Relaxed point defects in BaHgSe2 (Cmc21)

Each is one defect in a periodic cell, named by the atoms that it adds and removes. Nearby atoms may have rearranged, and its site needn't be the most stable one. Unless it was free, the lattice is the bulk crystal's, which may come from another functional.

One Se vacancy (Ba12Hg12Se23, charge +2), relaxed in r2SCAN:
47
Lattice="-6.7235 -7.8735 7.4079 -6.7235 7.8735 7.4079 -6.7235 -7.8735 -7.4079" pbc="T T T"
Hg -8.978 -5.622 -4.764
Se -8.944 -8.306 -2.909
Se -8.958 -4.154 -2.771
Se -4.486 -4.154 -2.77
Ba -11.2 -6.267 -1.268
Ba -6.726 -6.249 -1.318
Hg -11.141 -2.346 -1.176
Hg -2.307 -2.346 -1.178
Hg -9.009 -10.048 -1.145
Hg -6.724 -2.336 -1.121
Se -13.449 -7.58 0.839
Se -11.279 0.587 0.816
Se -6.727 0.557 0.769
Se -2.173 0.586 0.816
Se -8.928 -7.459 0.866
Se -11.148 -3.708 0.916
Se -6.724 -3.66 1.014
Hg -8.876 -5.424 2.306
Ba -13.451 -1.701 2.344
Ba -9.031 -1.46 2.258
Ba -4.425 -1.461 2.261
Ba -11.136 -9.441 2.486
Hg -13.447 -5.758 2.544
Hg -6.723 2.243 2.594
Hg -11.193 2.252 2.644
Se -13.447 -4.237 4.508
Se -8.983 -4.18 4.527
Se -4.469 -4.177 4.528
Se -11.23 -0.433 4.498
Se -6.724 -0.343 4.521
Se -13.449 -8.379 4.61
Se -8.954 -8.347 4.583
Se -6.723 3.646 4.644
Hg -6.73 -2.849 4.752
Ba -6.726 -6.376 5.942
Ba -15.68 -6.173 6.072
Ba -11.224 -6.175 6.076
Ba -8.978 1.606 6.14
Hg -11.161 -2.173 6.264
Se -15.839 -3.642 8.257
Se -11.055 -3.641 8.257
Se -11.245 0.416 8.275
Se -9.024 4.166 8.324
Hg -11.294 2.453 9.714
Ba -13.451 -1.751 9.788
Ba -9.043 -1.567 9.895
Se -11.22 -0.475 11.991

One Se vacancy (Ba12Hg12Se23, charge -2), relaxed in r2SCAN:
47
Lattice="-6.7235 -7.8735 7.4079 -6.7235 7.8735 7.4079 -6.7235 -7.8735 -7.4079" pbc="T T T"
Se -8.979 -8.217 -2.983
Se -8.907 -4.156 -2.981
Se -4.567 -4.04 -2.738
Ba -6.725 -6.181 -1.362
Ba -11.253 -6.142 -1.401
Hg -2.521 -2.522 -1.391
Hg -9.123 -10.07 -1.321
Hg -6.422 -2.444 -1.306
Hg -11.23 -2.044 -1.038
Se -11.375 0.414 0.729
Se -2.253 0.487 0.7
Se -13.436 -7.414 0.817
Se -8.985 -7.405 0.785
Se -6.679 0.482 0.755
Se -11.17 -3.668 0.873
Se -6.769 -3.675 0.924
Ba -13.47 -1.627 2.264
Ba -11.208 -9.48 2.403
Hg -8.968 -5.504 2.416
Ba -4.582 -1.569 2.392
Ba -8.959 -1.512 2.369
Hg -13.503 -5.607 2.531
Hg -2.257 2.218 2.463
Hg -9.91 1.967 2.703
Hg -6.98 1.904 2.865
Se -8.97 -8.355 4.499
Se -13.486 -8.315 4.541
Se -8.965 -4.173 4.536
Se -4.5 -4.179 4.54
Se -11.286 -0.415 4.482
Se -13.514 -4.16 4.556
Se -6.723 -0.435 4.646
Se -6.718 3.761 4.622
Ba -6.711 -6.278 5.9
Ba -11.238 -6.187 5.996
Ba -15.76 -6.262 6.101
Ba -8.979 1.656 6.058
Hg -11.174 -2.23 6.164
Hg -6.774 -2.651 6.689
Se -15.855 -3.609 8.136
Se -11.071 -3.655 8.195
Se -11.238 0.454 8.214
Se -9.032 4.227 8.31
Ba -13.473 -1.786 9.696
Ba -8.981 -1.573 9.724
Hg -11.2 2.451 9.753
Se -11.229 -0.493 11.799

One Se vacancy (Ba12Hg12Se23, charge -1, atomic moments summing to 0.5 μB), relaxed in r2SCAN:
47
Lattice="-6.7235 -7.8735 7.4079 -6.7235 7.8735 7.4079 -6.7235 -7.8735 -7.4079" pbc="T T T"
Hg -8.979 -5.642 -4.902
Se -8.979 -8.233 -2.974
Se -8.933 -4.159 -2.921
Se -4.503 -4.104 -2.797
Ba -11.271 -6.18 -1.395
Ba -6.721 -6.205 -1.371
Hg -2.422 -2.516 -1.386
Hg -9.117 -10.128 -1.348
Hg -6.527 -2.365 -1.237
Hg -11.225 -2.143 -1.106
Se -2.222 0.516 0.727
Se -13.438 -7.434 0.838
Se -8.979 -7.425 0.765
Se -11.258 0.483 0.786
Se -6.746 0.488 0.751
Se -11.193 -3.664 0.861
Se -6.714 -3.704 0.891
Ba -13.468 -1.626 2.282
Ba -11.173 -9.475 2.371
Hg -8.969 -5.589 2.449
Ba -8.942 -1.572 2.369
Ba -4.569 -1.557 2.387
Hg -13.495 -5.596 2.519
Hg -10.283 2.154 2.632
Hg -7.069 1.933 2.815
Se -13.434 -8.347 4.521
Se -8.959 -8.342 4.517
Se -13.486 -4.151 4.547
Se -8.95 -4.198 4.516
Se -4.484 -4.159 4.53
Se -11.251 -0.421 4.472
Se -6.753 -0.418 4.61
Se -6.801 3.734 4.602
Ba -6.705 -6.226 5.931
Ba -15.725 -6.23 6.048
Ba -11.224 -6.178 6.024
Ba -8.977 1.612 6.087
Hg -11.148 -2.213 6.182
Hg -6.757 -2.625 6.664
Se -15.805 -3.629 8.15
Se -11.076 -3.647 8.206
Se -11.235 0.441 8.239
Se -9.02 4.217 8.304
Ba -13.468 -1.763 9.706
Hg -11.154 2.462 9.746
Ba -8.986 -1.588 9.751
Se -11.236 -0.474 11.859

One Ba vacancy (Ba11Hg12Se24, charge -2), relaxed in r2SCAN:
47
Lattice="-6.7235 -7.8735 7.4079 -6.7235 7.8735 7.4079 -6.7235 -7.8735 -7.4079" pbc="T T T"
Se -9.005 -8.249 -2.877
Se -8.966 -4.214 -2.868
Se -4.469 -4.217 -2.87
Ba -6.722 -6.274 -1.412
Hg -8.867 -10.173 -1.307
Ba -11.215 -6.264 -1.341
Hg -6.718 -2.289 -1.193
Hg -11.221 -2.291 -1.087
Hg -2.219 -2.288 -1.084
Se -11.088 0.527 0.714
Se -2.355 0.529 0.717
Se -13.443 -11.511 0.825
Se -8.927 -7.447 0.845
Se -6.723 0.414 0.771
Se -13.443 -7.296 0.936
Se -11.121 -3.81 0.871
Se -6.72 -3.68 0.869
Ba -11.186 -9.548 2.326
Hg -13.44 -5.156 2.367
Ba -9.097 -1.645 2.352
Ba -4.354 -1.644 2.352
Hg -6.718 2.272 2.427
Hg -8.922 -5.565 2.473
Hg -11.135 2.207 2.516
Hg -2.302 2.209 2.519
Se -13.443 -8.388 4.472
Se -6.723 -0.462 4.455
Se -11.158 -0.374 4.534
Se -6.717 3.637 4.516
Se -8.952 -8.399 4.562
Se -8.933 -4.196 4.559
Se -4.509 -4.195 4.56
Se -13.443 -4.102 4.672
Ba -15.647 -6.203 5.972
Ba -11.248 -6.203 5.974
Ba -6.724 -6.269 6.116
Hg -11.294 -2.302 6.099
Ba -8.952 1.612 6.069
Hg -6.719 -2.241 6.18
Se -15.648 -3.669 8.209
Se -11.236 -3.669 8.21
Se -11.237 0.429 8.254
Se -9.043 4.066 8.281
Ba -8.983 -1.673 9.734
Ba -13.446 -1.684 9.764
Hg -11.243 2.312 9.879
Se -11.213 -0.526 11.969

One Ba vacancy (Ba11Hg12Se24, charge -1, atomic moments summing to 0.6 μB), relaxed in r2SCAN:
47
Lattice="-6.7235 -7.8735 7.4079 -6.7235 7.8735 7.4079 -6.7235 -7.8735 -7.4079" pbc="T T T"
Se -8.99 -8.261 -2.89
Se -8.971 -4.208 -2.854
Se -4.465 -4.21 -2.857
Ba -11.216 -6.281 -1.351
Ba -6.72 -6.28 -1.411
Hg -8.883 -10.157 -1.295
Hg -6.717 -2.283 -1.196
Hg -11.222 -2.292 -1.105
Hg -2.217 -2.29 -1.102
Se -11.087 0.534 0.733
Se -2.361 0.536 0.736
Se -13.443 -11.519 0.831
Se -8.933 -7.447 0.838
Se -6.723 0.425 0.785
Se -13.443 -7.303 0.922
Se -11.123 -3.805 0.862
Se -6.72 -3.689 0.859
Ba -11.187 -9.545 2.329
Hg -13.442 -5.166 2.336
Ba -9.082 -1.636 2.362
Ba -4.37 -1.635 2.363
Hg -6.719 2.275 2.449
Hg -8.932 -5.586 2.483
Hg -11.126 2.227 2.524
Hg -2.314 2.229 2.527
Se -13.443 -8.381 4.474
Se -6.722 -0.473 4.461
Se -11.17 -0.383 4.523
Se -6.717 3.646 4.532
Se -8.952 -8.39 4.562
Se -8.95 -4.198 4.554
Se -4.491 -4.197 4.556
Se -13.445 -4.086 4.624
Ba -15.646 -6.216 5.982
Ba -11.25 -6.214 5.982
Ba -6.723 -6.266 6.118
Hg -11.277 -2.285 6.111
Ba -8.949 1.595 6.058
Hg -6.719 -2.241 6.195
Se -15.637 -3.683 8.194
Se -11.247 -3.683 8.193
Se -11.23 0.428 8.247
Se -9.042 4.07 8.274
Ba -8.981 -1.671 9.737
Ba -13.446 -1.681 9.769
Hg -11.231 2.29 9.892
Se -11.214 -0.516 11.968

One Hg vacancy (Ba12Hg11Se24, charge -2), relaxed in r2SCAN:
47
Lattice="-6.7235 -7.8735 7.4079 -6.7235 7.8735 7.4079 -6.7235 -7.8735 -7.4079" pbc="T T T"
Se -8.947 -8.346 -2.91
Se -8.984 -4.2 -2.895
Se -4.46 -4.2 -2.895
Ba -11.185 -6.226 -1.352
Ba -6.727 -6.103 -1.3
Hg -8.992 -10.179 -1.221
Hg -11.13 -2.254 -1.235
Hg -2.313 -2.255 -1.238
Se -13.448 -7.384 0.73
Se -8.958 -7.407 0.846
Se -11.132 -3.679 0.8
Se -11.201 0.421 0.8
Se -6.726 0.438 0.81
Se -2.249 0.421 0.8
Se -13.447 -11.577 0.875
Se -6.723 -3.768 1.029
Hg -8.629 -5.368 2.349
Hg -4.817 -5.366 2.349
Ba -13.451 -1.767 2.317
Ba -4.519 -1.669 2.349
Ba -11.27 -9.466 2.398
Ba -8.935 -1.67 2.35
Hg -6.725 2.243 2.514
Hg -11.156 2.268 2.468
Hg -2.289 2.267 2.469
Hg -13.445 -5.981 2.83
Se -8.943 -8.313 4.479
Se -11.226 -0.472 4.498
Se -6.725 -0.459 4.537
Se -6.723 3.675 4.549
Se -13.449 -8.242 4.558
Se -8.978 -4.201 4.619
Se -4.469 -4.2 4.619
Se -13.447 -4.144 4.584
Ba -15.668 -6.253 6.025
Ba -11.235 -6.253 6.027
Ba -6.728 -6.22 6.057
Hg -6.722 -2.384 6.147
Ba -8.993 1.647 6.057
Hg -11.177 -2.305 6.187
Se -9.037 4.195 8.207
Se -15.72 -3.675 8.274
Se -11.174 -3.674 8.274
Se -11.213 0.467 8.256
Ba -13.451 -1.654 9.711
Ba -8.909 -1.592 9.805
Se -11.23 -0.441 11.887

One Hg vacancy (Ba12Hg11Se24, charge -1, atomic moments summing to 0.6 μB), loosely relaxed in r2SCAN:
47
Lattice="-6.7235 -7.8735 7.4079 -6.7235 7.8735 7.4079 -6.7235 -7.8735 -7.4079" pbc="T T T"
Se -8.954 -8.312 -2.889
Se -8.972 -4.19 -2.874
Se -4.472 -4.19 -2.873
Ba -11.168 -6.22 -1.327
Ba -6.727 -6.1 -1.263
Hg -8.989 -10.141 -1.206
Hg -11.165 -2.286 -1.184
Hg -2.28 -2.291 -1.187
Se -6.726 0.389 0.728
Se -13.447 -7.446 0.839
Se -11.178 0.435 0.807
Se -2.273 0.434 0.806
Se -13.448 -11.608 0.872
Se -8.955 -7.41 0.885
Se -11.162 -3.69 0.873
Se -6.722 -3.748 1.047
Ba -11.183 -9.576 2.322
Ba -13.451 -1.659 2.333
Hg -8.605 -5.358 2.366
Hg -4.839 -5.357 2.366
Ba -8.927 -1.65 2.388
Ba -4.527 -1.649 2.388
Hg -6.724 2.194 2.448
Hg -11.179 2.274 2.487
Hg -2.265 2.275 2.484
Hg -13.447 -5.692 2.617
Se -13.451 -8.12 4.291
Se -8.968 -8.369 4.508
Se -11.219 -0.44 4.519
Se -6.724 3.603 4.503
Se -8.944 -4.191 4.645
Se -4.503 -4.191 4.644
Se -13.447 -4.127 4.562
Se -6.724 -0.44 4.616
Ba -15.712 -6.212 6.004
Ba -11.192 -6.213 6.004
Ba -6.728 -6.278 6.064
Hg -6.723 -2.511 6.063
Ba -9.009 1.651 6.082
Hg -11.179 -2.269 6.202
Se -15.671 -3.705 8.237
Se -11.223 -3.706 8.237
Se -11.216 0.463 8.295
Se -9.005 4.181 8.282
Ba -13.451 -1.667 9.739
Ba -8.996 -1.701 9.73
Se -11.206 -0.494 11.916

One interstitial Se atom (Ba12Hg12Se25, charge -2), relaxed in r2SCAN:
49
Lattice="-6.7235 -7.8735 7.4079 -6.7235 7.8735 7.4079 -6.7235 -7.8735 -7.4079" pbc="T T T"
Hg -8.95 -5.538 -4.949
Se -8.944 -8.374 -2.887
Se -8.996 -4.219 -2.822
Se -4.544 -4.212 -2.821
Hg -9.018 -10.3 -1.271
Ba -6.751 -6.271 -1.342
Ba -11.294 -6.202 -1.304
Hg -6.789 -2.291 -1.282
Hg -11.363 -2.058 -1.215
Hg -2.123 -2.336 -1.105
Se -9.221 -7.738 0.629
Se -13.618 -7.522 0.726
Se -11.283 -3.576 0.701
Se -6.735 -3.693 0.778
Se -11.177 0.427 0.849
Se -6.705 0.4 0.785
Se -2.248 0.433 0.833
Se -13.434 -11.579 0.974
Se -10.273 -6.298 2.233
Ba -11.256 -9.534 2.389
Ba -8.982 -1.769 2.416
Ba -13.457 -1.696 2.361
Ba -4.487 -1.685 2.368
Hg -6.729 2.265 2.443
Hg -13.497 -5.728 2.459
Hg -11.246 2.332 2.467
Hg -7.594 -5.744 2.888
Se -13.511 -8.305 4.469
Se -13.404 -4.268 4.495
Se -11.248 -0.487 4.548
Se -6.712 -0.482 4.535
Se -6.77 3.671 4.508
Se -8.917 -8.425 4.6
Se -4.398 -4.135 4.652
Se -8.969 -3.989 4.897
Ba -11.144 -6.265 5.954
Ba -15.674 -6.243 6.04
Ba -9.014 1.63 5.995
Ba -6.709 -6.195 6.138
Hg -6.944 -2.453 6.14
Hg -11.009 -2.41 6.186
Se -11.18 0.449 8.195
Se -15.677 -3.763 8.274
Se -11.28 -3.736 8.339
Se -8.978 4.115 8.325
Ba -9.024 -1.683 9.731
Ba -13.474 -1.615 9.733
Hg -11.437 2.198 10.029
Se -11.211 -0.351 11.828

One interstitial Se atom (Ba12Hg12Se25, charge -1, atomic moments summing to 0.6 μB), relaxed in r2SCAN:
49
Lattice="-6.7235 -7.8735 7.4079 -6.7235 7.8735 7.4079 -6.7235 -7.8735 -7.4079" pbc="T T T"
Hg -8.931 -5.533 -4.952
Se -8.946 -8.415 -2.899
Se -9 -4.193 -2.837
Se -4.536 -4.201 -2.81
Ba -6.764 -6.269 -1.405
Ba -11.293 -6.2 -1.373
Hg -8.998 -10.328 -1.274
Hg -6.833 -2.363 -1.348
Hg -11.382 -2.088 -1.22
Hg -2.104 -2.329 -1.104
Se -9.181 -7.758 0.527
Se -11.262 -3.599 0.705
Se -13.551 -7.469 0.759
Se -6.692 -3.705 0.782
Se -6.722 0.36 0.774
Se -11.179 0.418 0.877
Se -2.249 0.421 0.856
Se -13.427 -11.571 0.992
Se -10.095 -6.336 2.201
Ba -11.229 -9.533 2.387
Ba -13.45 -1.725 2.366
Ba -8.985 -1.727 2.4
Ba -4.487 -1.68 2.367
Hg -6.773 2.218 2.434
Hg -13.469 -5.68 2.489
Hg -11.239 2.335 2.481
Hg -7.693 -5.366 2.918
Se -13.507 -8.317 4.463
Se -6.725 -0.491 4.544
Se -6.797 3.644 4.48
Se -8.894 -8.412 4.598
Se -13.401 -4.264 4.55
Se -4.461 -4.176 4.628
Se -11.231 -0.498 4.551
Se -8.936 -3.992 4.945
Ba -15.69 -6.281 6.041
Ba -11.16 -6.29 5.992
Ba -9.014 1.636 6.035
Ba -6.712 -6.228 6.197
Hg -11.116 -2.368 6.222
Hg -6.872 -2.409 6.196
Se -11.281 0.457 8.203
Se -15.704 -3.804 8.258
Se -11.253 -3.752 8.319
Se -8.983 4.114 8.331
Ba -13.498 -1.685 9.72
Ba -9.02 -1.661 9.726
Hg -11.42 2.213 9.997
Se -11.254 -0.371 11.824

One interstitial Ba atom (Ba13Hg12Se24, charge +2), relaxed in r2SCAN:
49
Lattice="-6.7235 -7.8735 7.4079 -6.7235 7.8735 7.4079 -6.7235 -7.8735 -7.4079" pbc="T T T"
Hg -8.819 -5.472 -4.933
Se -8.927 -8.37 -2.896
Se -4.48 -4.276 -2.849
Se -8.914 -4.14 -2.794
Hg -6.777 -2.533 -1.619
Hg -2.174 -2.519 -1.606
Ba -11.208 -6.266 -1.483
Ba -6.718 -6.34 -1.384
Hg -11.204 -2.303 -1.297
Hg -8.876 -10.186 -1.205
Se -6.504 -3.574 0.715
Se -13.458 -7.348 0.806
Se -8.946 -7.348 0.808
Se -11.21 -3.69 0.765
Se -11.204 0.396 0.786
Se -13.516 -11.605 0.853
Se -6.794 0.461 0.907
Se -2.167 0.459 0.908
Hg -14.314 -5.21 2.022
Hg -8.089 -5.22 2.039
Ba -11.202 -9.811 2.287
Ba -13.445 -1.647 2.33
Ba -8.97 -1.648 2.326
Ba -4.486 -1.583 2.435
Hg -11.206 2.168 2.5
Hg -6.858 2.391 2.484
Ba -11.205 -6.098 2.878
Se -13.504 -4.324 4.357
Se -8.904 -4.322 4.365
Se -13.334 -8.249 4.499
Se -9.062 -8.249 4.494
Se -11.206 -0.567 4.534
Se -6.761 -0.502 4.511
Se -4.483 -4.175 4.58
Se -6.765 3.733 4.615
Ba -6.734 -6.253 6.039
Ba -15.676 -6.249 6.038
Ba -8.972 1.532 6.019
Hg -6.803 -2.322 6.198
Hg -11.196 -2.276 6.324
Ba -11.207 -6.239 6.485
Se -9.195 4.294 8.12
Se -11.203 0.469 8.237
Se -15.604 -3.73 8.258
Se -11.193 -3.638 8.405
Ba -13.481 -1.564 9.78
Ba -8.922 -1.558 9.782
Hg -11.208 2.263 9.964
Se -11.201 -0.436 11.905

One interstitial Ba atom (Ba13Hg12Se24, charge +1, atomic moments summing to 0.6 μB), loosely relaxed in r2SCAN:
49
Lattice="-6.7235 -7.8735 7.4079 -6.7235 7.8735 7.4079 -6.7235 -7.8735 -7.4079" pbc="T T T"
Hg -8.915 -5.529 -4.916
Se -8.966 -8.346 -2.925
Se -4.461 -4.271 -2.884
Se -8.919 -4.139 -2.833
Ba -11.211 -6.253 -1.509
Hg -2.22 -2.447 -1.497
Ba -6.748 -6.264 -1.363
Hg -6.605 -2.204 -1.37
Hg -11.202 -2.295 -1.348
Hg -8.896 -10.134 -1.205
Se -11.363 -3.662 0.718
Se -6.669 -3.58 0.707
Se -13.445 -7.362 0.795
Se -8.988 -7.397 0.792
Se -11.187 0.392 0.757
Se -13.503 -11.61 0.852
Se -6.831 0.444 0.893
Se -2.211 0.432 0.875
Hg -14.28 -5.23 2.044
Ba -11.182 -9.806 2.239
Ba -9.009 -1.743 2.321
Ba -13.474 -1.604 2.341
Ba -4.538 -1.626 2.395
Hg -11.165 2.167 2.478
Hg -6.858 2.362 2.489
Hg -7.616 -5.665 2.553
Ba -11.072 -5.998 2.806
Se -13.294 -8.201 4.4
Se -13.473 -4.288 4.357
Se -9.058 -8.265 4.484
Se -11.231 -0.536 4.516
Se -6.777 -0.51 4.493
Se -9.019 -4.246 4.571
Se -4.453 -4.166 4.576
Se -6.777 3.743 4.584
Ba -15.67 -6.228 5.99
Ba -8.979 1.537 5.984
Ba -6.738 -6.236 6.051
Hg -6.822 -2.35 6.173
Hg -11.164 -2.341 6.229
Ba -11.235 -6.213 6.465
Se -9.215 4.248 8.144
Se -15.591 -3.741 8.21
Se -11.165 0.463 8.193
Se -11.217 -3.632 8.376
Ba -13.48 -1.556 9.721
Ba -8.918 -1.597 9.747
Hg -11.289 2.234 9.961
Se -11.185 -0.423 11.86

One interstitial Hg atom (Ba12Hg13Se24, charge +2), loosely relaxed in r2SCAN:
49
Lattice="-6.7235 -7.8735 7.4079 -6.7235 7.8735 7.4079 -6.7235 -7.8735 -7.4079" pbc="T T T"
Se -8.783 -4.128 -3.025
Se -8.986 -8.213 -2.749
Se -4.494 -4.178 -2.733
Hg -8.95 -10.174 -1.211
Ba -6.715 -6.191 -1.199
Ba -11.223 -6.299 -1.134
Hg -6.713 -2.201 -1.04
Hg -2.296 -2.198 -1.042
Hg -11.197 -2.004 -0.75
Se -6.777 0.37 0.844
Se -2.232 0.366 0.842
Se -13.442 -11.551 0.898
Se -11.226 0.485 0.914
Se -13.431 -7.288 0.962
Se -9.015 -7.289 0.959
Se -6.747 -3.642 0.986
Se -11.216 -3.664 1.072
Ba -11.222 -9.534 2.449
Ba -13.486 -1.602 2.54
Ba -4.505 -1.584 2.514
Ba -8.97 -1.598 2.551
Hg -13.444 -5.507 2.698
Hg -9.006 -5.491 2.682
Hg -11.214 2.264 2.654
Hg -4.502 4.233 4.074
Se -6.945 3.76 4.39
Se -13.465 -8.353 4.572
Se -8.982 -8.353 4.566
Se -4.506 -4.145 4.709
Se -11.226 -0.415 4.698
Se -6.74 -0.337 4.666
Se -13.458 -4.132 4.783
Se -8.993 -4.134 4.784
Ba -11.226 -6.306 6.123
Ba -6.749 -6.254 6.098
Ba -15.708 -6.243 6.102
Hg -6.768 -2.304 6.2
Ba -9.016 1.686 6.217
Hg -11.209 -2.36 6.261
Se -15.719 -3.671 8.306
Se -11.216 -3.714 8.413
Se -11.224 0.523 8.361
Se -8.987 4.235 8.392
Hg -8.77 -5.389 9.542
Hg -13.687 -5.414 9.581
Ba -13.568 -1.481 9.673
Ba -8.881 -1.484 9.678
Hg -11.227 2.406 9.998
Se -11.214 -0.605 11.988

One interstitial Hg atom (Ba12Hg13Se24, charge +1, atomic moments summing to 0.6 μB), relaxed in r2SCAN:
49
Lattice="-6.7235 -7.8735 7.4079 -6.7235 7.8735 7.4079 -6.7235 -7.8735 -7.4079" pbc="T T T"
Hg -8.667 -5.584 -4.91
Se -8.992 -8.24 -2.767
Se -8.646 -4.159 -2.828
Se -4.499 -4.168 -2.707
Hg -9.011 -10.136 -1.155
Ba -11.228 -6.203 -1.195
Ba -6.691 -6.245 -1.174
Hg -6.655 -2.255 -1.081
Hg -2.34 -2.251 -1.077
Hg -11.224 -2.059 -0.889
Se -13.434 -11.534 0.916
Se -13.416 -7.335 0.931
Se -9.032 -7.335 0.93
Se -11.224 0.514 0.892
Se -6.787 0.454 0.866
Se -2.214 0.452 0.866
Se -6.716 -3.652 0.989
Se -11.224 -3.637 1.01
Ba -11.225 -9.525 2.474
Ba -13.482 -1.599 2.483
Ba -8.974 -1.598 2.481
Ba -4.504 -1.578 2.477
Hg -7.051 2.274 2.515
Hg -13.443 -5.523 2.635
Hg -8.998 -5.523 2.634
Hg -11.222 2.298 2.643
Se -13.443 -8.307 4.623
Se -9.002 -8.309 4.621
Se -6.738 -0.368 4.643
Se -11.226 -0.336 4.574
Se -7.071 3.71 4.587
Se -13.458 -4.127 4.7
Se -8.985 -4.127 4.7
Se -4.502 -4.117 4.675
Ba -15.716 -6.193 6.102
Ba -6.737 -6.196 6.102
Hg -11.217 -2.322 6.115
Ba -11.226 -6.202 6.157
Hg -6.713 -2.271 6.249
Ba -9.042 1.63 6.238
Se -15.732 -3.66 8.321
Se -11.214 -3.603 8.307
Se -11.226 0.478 8.397
Se -9.007 4.223 8.398
Ba -13.574 -1.546 9.733
Ba -8.876 -1.54 9.735
Hg -11.228 2.426 9.963
Hg -11.221 -3.679 11.162
Se -11.225 -0.515 11.98

Se in place of one Ba atom (Ba11Hg12Se25, charge +2), loosely relaxed in r2SCAN:
48
Lattice="-6.7235 -7.8735 7.4079 -6.7235 7.8735 7.4079 -6.7235 -7.8735 -7.4079" pbc="T T T"
Hg -8.987 -5.569 -4.868
Se -8.585 -8.673 -3.203
Se -8.992 -4.175 -2.806
Se -4.446 -4.174 -2.787
Ba -6.728 -6.191 -1.45
Ba -11.279 -6.047 -1.312
Hg -8.821 -10.19 -1.227
Hg -6.741 -2.119 -1.234
Hg -2.021 -2.141 -1.051
Hg -11.459 -2.096 -1.011
Se -13.441 -7.551 0.704
Se -9.008 -7.4 0.725
Se -6.756 -3.636 0.736
Se -6.739 0.512 0.846
Se -13.456 -11.55 0.905
Se -2.252 0.436 0.917
Se -11.17 0.48 0.893
Se -11.534 -3.458 1.096
Hg -13.461 -5.677 2.269
Ba -8.956 -1.664 2.349
Ba -4.55 -1.668 2.348
Ba -11.202 -9.531 2.394
Hg -8.984 -5.651 2.506
Hg -11.142 2.31 2.556
Hg -6.744 2.3 2.562
Se -13.496 -2.105 2.758
Se -13.484 -4.051 4.172
Se -11.658 -0.811 4.194
Se -13.45 -8.14 4.499
Se -9.011 -4.222 4.535
Se -4.487 -4.206 4.542
Se -8.931 -8.316 4.56
Se -6.75 -0.443 4.555
Se -6.733 3.772 4.575
Ba -15.785 -6.228 6.148
Ba -8.901 1.81 6.114
Ba -11.111 -6.266 6.169
Ba -6.731 -6.21 6.169
Hg -11.383 -2.345 6.151
Hg -6.744 -2.303 6.229
Se -11.222 -3.64 8.241
Se -11.178 0.477 8.153
Se -15.675 -3.636 8.259
Se -8.709 4.401 8.492
Ba -13.45 -1.592 9.742
Ba -8.982 -1.657 9.797
Hg -11.22 2.228 9.928
Se -11.243 -0.44 11.975

Se in place of one Ba atom (Ba11Hg12Se25, charge -2), loosely relaxed in r2SCAN:
48
Lattice="-6.7235 -7.8735 7.4079 -6.7235 7.8735 7.4079 -6.7235 -7.8735 -7.4079" pbc="T T T"
Se -8.995 -4.206 -2.891
Se -9.084 -8.171 -2.755
Se -4.499 -4.202 -2.845
Ba -6.767 -6.211 -1.365
Hg -8.955 -10.148 -1.257
Ba -11.336 -6.132 -1.268
Hg -10.853 -2.082 -1.278
Hg -6.732 -2.279 -1.103
Hg -2.337 -2.2 -1.146
Se -10.522 -3.639 0.634
Se -13.091 -3.479 0.636
Se -6.739 0.406 0.811
Se -11.109 0.506 0.78
Se -2.365 0.497 0.753
Se -13.464 -11.536 0.876
Se -8.989 -7.36 0.888
Se -13.495 -7.4 1.037
Se -6.734 -3.656 0.964
Ba -11.223 -9.546 2.362
Hg -6.771 2.358 2.37
Ba -9.033 -1.488 2.513
Ba -4.391 -1.548 2.462
Hg -11.17 2.237 2.535
Hg -2.312 2.234 2.496
Hg -8.868 -5.614 2.649
Hg -13.474 -5.38 2.627
Se -13.474 -8.416 4.539
Se -8.966 -8.316 4.517
Se -6.748 3.711 4.458
Se -4.534 -4.148 4.631
Se -6.722 -0.396 4.577
Se -11.175 -0.317 4.629
Se -8.939 -4.154 4.659
Se -13.481 -4.127 4.814
Ba -15.678 -6.203 6.037
Ba -11.264 -6.212 6.04
Ba -8.935 1.708 6.127
Ba -6.733 -6.269 6.192
Hg -11.287 -2.261 6.166
Hg -6.719 -2.246 6.237
Se -9.248 4.172 8.226
Se -15.691 -3.656 8.254
Se -11.257 -3.657 8.252
Se -11.262 0.522 8.259
Ba -9.006 -1.657 9.738
Ba -13.482 -1.632 9.719
Hg -11.314 2.366 9.939
Se -11.227 -0.34 11.843

Se in place of one Ba atom (Ba11Hg12Se25, charge -4), loosely relaxed in r2SCAN:
48
Lattice="-6.7235 -7.8735 7.4079 -6.7235 7.8735 7.4079 -6.7235 -7.8735 -7.4079" pbc="T T T"
Se -8.975 -8.241 -2.844
Se -8.965 -4.179 -2.794
Se -4.466 -4.184 -2.807
Ba -11.188 -6.299 -1.254
Ba -6.71 -6.253 -1.338
Hg -6.747 -2.267 -1.176
Hg -11.343 -2.173 -0.859
Hg -2.173 -2.182 -0.864
Se -13.468 -1.944 0.683
Se -6.707 0.392 0.76
Se -10.864 0.624 0.782
Se -2.575 0.639 0.784
Se -13.442 -11.558 0.905
Se -8.836 -7.545 0.911
Se -10.587 -3.989 0.897
Se -6.732 -3.628 0.915
Se -13.446 -7.041 1.092
Hg -13.463 -4.41 1.843
Ba -11.188 -9.513 2.329
Hg -8.784 -5.517 2.441
Ba -4.393 -1.639 2.442
Hg -6.67 2.272 2.405
Ba -9.057 -1.637 2.457
Hg -11.066 2.283 2.577
Hg -2.372 2.296 2.582
Se -13.451 -8.39 4.455
Se -9.059 -8.411 4.603
Se -13.447 -4.096 4.608
Se -6.713 -0.495 4.565
Se -11.161 -0.357 4.609
Se -6.698 3.555 4.555
Se -8.812 -4.276 4.671
Se -4.602 -4.26 4.688
Ba -15.608 -6.185 5.935
Ba -11.273 -6.188 5.915
Hg -11.565 -2.423 5.996
Hg -6.738 -2.476 6.107
Hg -15.425 -2.349 6.072
Ba -8.955 1.584 6.145
Ba -6.721 -6.525 6.291
Se -15.62 -3.656 8.236
Se -11.278 -3.651 8.228
Se -11.313 0.346 8.33
Se -9.64 3.877 8.271
Ba -8.981 -1.648 9.723
Ba -13.442 -1.704 9.902
Hg -11.363 2.268 9.958
Se -11.096 -0.543 12.011
